Relaxed surfaces of VAlMgO4 (P4122)

Miller indices refer to the conventional cell with roughly a = 5.8 Å, c = 8.3 Å. A slab's termination, or an adsorbate's site, needn't be the most stable one. Unless it was free, the lattice is the bulk crystal's, which may come from another functional.

A (001) slab (8 Al, 8 Mg, 32 O and 8 V atoms), relaxed in RPBE with the first 29 atoms held:
56
Lattice="8.4771 0 0 0 8.4771 0 0 0 22.7428" pbc="T T F"
Mg 7.767 5.642 6.752
O 7.67 3.241 6.912
O 3.493 7.225 6.92
O 0.933 1.343 7.03
O 5.478 5.549 6.973
O 7.282 7.554 6.999
O 2.973 3.344 7.113
O 1.171 5.147 7.109
O 5.473 0.854 7.19
V 7.466 1.132 7.195
Al 1.058 3.184 7.224
V 3.333 5.298 7.159
Al 5.309 7.44 7.216
Mg 2.228 0.042 7.838
Mg 6.259 4.066 8.072
O 7.606 5.402 9.034
Al 5.244 1.042 9.076
O 7.237 1.05 9.137
V 3.206 3.203 9.077
O 1.155 3.392 9.061
Al 1.083 5.322 9.105
O 3.025 5.255 9.085
O 1.072 7.273 9.094
V 7.529 7.493 9.056
O 5.434 7.607 9.079
O 3.334 1.125 9.215
O 5.193 2.949 9.187
Mg 0.021 2.218 10.136
Mg 4.217 6.457 10.105
O 0.904 5.363 11.024
Al 3.155 1.084 11.135
O 3.166 3.034 11.147
O 5.478 5.287 11.101
O 7.521 7.186 11.052
O 1.212 1.017 11.155
O 5.109 1.164 11.202
V 5.186 3.255 11.184
O 7.279 3.367 11.16
Al 7.47 5.281 11.159
V 1.032 7.441 11.164
O 3.083 7.631 11.178
Mg 6.455 8.306 12.164
Mg 2.009 4.281 12.403
Al 7.404 3.201 13.023
O 7.241 5.093 13.046
V 5.248 5.372 13.043
Al 3.18 7.424 13.016
O 3.067 0.909 13.131
V 0.904 1.06 13.081
O 1.265 7.583 13.126
O 5.431 3.314 13.238
O 3.305 5.584 13.209
O 7.235 1.31 13.268
O 0.743 2.987 13.318
O 5.045 7.482 13.326
Mg 4.95 1.4 13.49
